Relaxed crystal structures

Li4CuHgGe2 (P-4m2), relaxed in r2SCAN+rVV10:
{"group": "P-4m2", "cell": {"a": 4.311, "c": 6.221}, "sites": [["Cu", "1a", 0, 0, 0], ["Hg", "1c", 0.5, 0.5, 0.5], ["Li", "1b", 0.5, 0.5, 0], ["Li", "1d", 0, 0, 0.5], ["Ge", "2g", 0, 0.5, 0.2233], ["Li", "2g", 0, 0.5, 0.7686]]}

Li4CuZnGe2 (P-4m2), relaxed in r2SCAN+rVV10:
{"group": "P-4m2", "cell": {"a": 4.217, "c": 6.011}, "sites": [["Cu", "1a", 0, 0, 0], ["Zn", "1c", 0.5, 0.5, 0.5], ["Li", "1b", 0.5, 0.5, 0], ["Li", "1d", 0, 0, 0.5], ["Ge", "2g", 0, 0.5, 0.2412], ["Li", "2g", 0, 0.5, 0.76]]}

Li6Cu2ZnGe3 (Imm2), relaxed in r2SCAN+rVV10:
{"group": "Imm2", "cell": {"a": 4.2, "b": 12.606, "c": 5.956}, "sites": [["Zn", "2a", 0, 0, 0], ["Cu", "4d", 0, 0.3326, -0.0011], ["Li", "2a", 0, 0, 0.4973], ["Li", "4d", 0, 0.3354, 0.5004], ["Ge", "4d", 0, 0.1703, 0.2541], ["Ge", "2b", 0, 0.5, 0.2396], ["Li", "4d", 0, 0.1703, 0.7439], ["Li", "2b", 0, 0.5, 0.7607]]}

LiMg4Cu4Ge4 (P-43m), relaxed in r2SCAN+rVV10:
{"group": "P-43m", "cell": {"a": 5.912}, "sites": [["Cu", "1a", 0, 0, 0], ["Cu", "3c", 0, 0.5, 0.5], ["Li", "1b", 0.5, 0.5, 0.5], ["Ge", "4e", 0.2476, 0.2476, 0.2476], ["Mg", "4e", 0.7601, 0.7601, 0.7601]]}

Mg4Cu3ZnGe4 (P-43m), relaxed in r2SCAN+rVV10:
{"group": "P-43m", "cell": {"a": 5.895}, "sites": [["Zn", "1a", 0, 0, 0], ["Cu", "3c", 0, 0.5, 0.5], ["Ge", "4e", 0.2532, 0.2532, 0.2532], ["Mg", "4e", 0.7447, 0.7447, 0.7447]]}

Li3Mg2Cu3Ge2Si (Imm2), relaxed in r2SCAN+rVV10:
{"group": "Imm2", "cell": {"a": 4.197, "b": 12.357, "c": 6.034}, "sites": [["Si", "2a", 0, 0, 0], ["Ge", "4d", 0, 0.3362, -0.0153], ["Li", "2a", 0, 0, 0.4486], ["Mg", "4d", 0, 0.3523, 0.519], ["Cu", "4d", 0, 0.1746, 0.2526], ["Cu", "2b", 0, 0.5, 0.228], ["Li", "4d", 0, 0.1591, 0.7273]]}

Li3Mg2Cu3Ge3 (Imm2), relaxed in r2SCAN+rVV10:
{"group": "Imm2", "cell": {"a": 4.206, "b": 12.416, "c": 6.096}, "sites": [["Ge", "2a", 0, 0, 0], ["Ge", "4d", 0, 0.335, -0.0117], ["Li", "2a", 0, 0, 0.4436], ["Mg", "4d", 0, 0.355, 0.5273], ["Cu", "4d", 0, 0.1804, 0.2635], ["Cu", "2b", 0, 0.5, 0.2218], ["Li", "4d", 0, 0.1595, 0.7282]]}

LiMg8Cu8Sn4Ge4 (F-43m), relaxed in r2SCAN+rVV10:
{"group": "F-43m", "cell": {"a": 12.074}, "sites": [["Li", "4a", 0, 0, 0], ["Cu", "4c", 0.25, 0.25, 0.25], ["Cu", "4d", 0.75, 0.75, 0.75], ["Cu", "24f", 0.2415, 0, 0], ["Ge", "16e", 0.1261, 0.1261, 0.1261], ["Sn", "16e", 0.6231, 0.6231, 0.6231], ["Mg", "16e", 0.8716, 0.8716, 0.8716], ["Mg", "16e", 0.3715, 0.3715, 0.3715]]}

Li5Mg2Cu4Ge4 (F-43m), relaxed in r2SCAN+rVV10:
{"group": "F-43m", "cell": {"a": 11.888}, "sites": [["Li", "24g", 0.0092, 0.25, 0.25], ["Cu", "4c", 0.25, 0.25, 0.25], ["Cu", "4d", 0.75, 0.75, 0.75], ["Cu", "24f", 0.2525, 0, 0], ["Ge", "16e", 0.1239, 0.1239, 0.1239], ["Ge", "16e", 0.6224, 0.6224, 0.6224], ["Mg", "16e", 0.8828, 0.8828, 0.8828], ["Li", "16e", 0.3887, 0.3887, 0.3887]]}

MgCuGe (P4/nmm), relaxed in r2SCAN+rVV10:
{"group": "P4/nmm", "origin": 2, "cell": {"a": 3.941, "c": 6.255}, "sites": [["Cu", "2a", 0.75, 0.25, 0], ["Ge", "2c", 0.25, 0.25, 0.2425], ["Mg", "2c", 0.25, 0.25, 0.6773]]}

LiMg4Cu4Ge4 (P-43m), relaxed in PBEsol:
{"group": "P-43m", "cell": {"a": 5.917}, "sites": [["Cu", "1a", 0, 0, 0], ["Cu", "3c", 0, 0.5, 0.5], ["Li", "1b", 0.5, 0.5, 0.5], ["Ge", "4e", 0.2474, 0.2474, 0.2474], ["Mg", "4e", 0.7597, 0.7597, 0.7597]]}

LiMg4Cu4Ge4 (P-42m), relaxed in r2SCAN+rVV10:
{"group": "P-42m", "cell": {"a": 5.771, "c": 6.126}, "sites": [["Cu", "1a", 0, 0, 0], ["Cu", "1d", 0.5, 0.5, 0], ["Cu", "2e", 0.5, 0, 0], ["Li", "1c", 0, 0, 0.5], ["Ge", "4n", 0.2442, 0.2442, 0.242], ["Mg", "4n", 0.2768, 0.2768, 0.6959]]}

LiMg4Cu4Ge4 (Pmm2), relaxed in r2SCAN+rVV10:
{"group": "Pmm2", "cell": {"a": 4.054, "b": 4.086, "c": 12.404}, "sites": [["Cu", "1a", 0, 0, 0], ["Cu", "1d", 0.5, 0.5, 0.0058], ["Ge", "1b", 0, 0.5, 0.1171], ["Mg", "1c", 0.5, 0, 0.1587], ["Ge", "1c", 0.5, 0, 0.3767], ["Mg", "1b", 0, 0.5, 0.3346], ["Cu", "1a", 0, 0, 0.4949], ["Li", "1d", 0.5, 0.5, 0.4969], ["Ge", "1b", 0, 0.5, 0.6288], ["Mg", "1c", 0.5, 0, 0.6349], ["Cu", "1d", 0.5, 0.5, 0.7469], ["Ge", "1c", 0.5, 0, 0.8723], ["Mg", "1b", 0, 0.5, 0.8642]]}
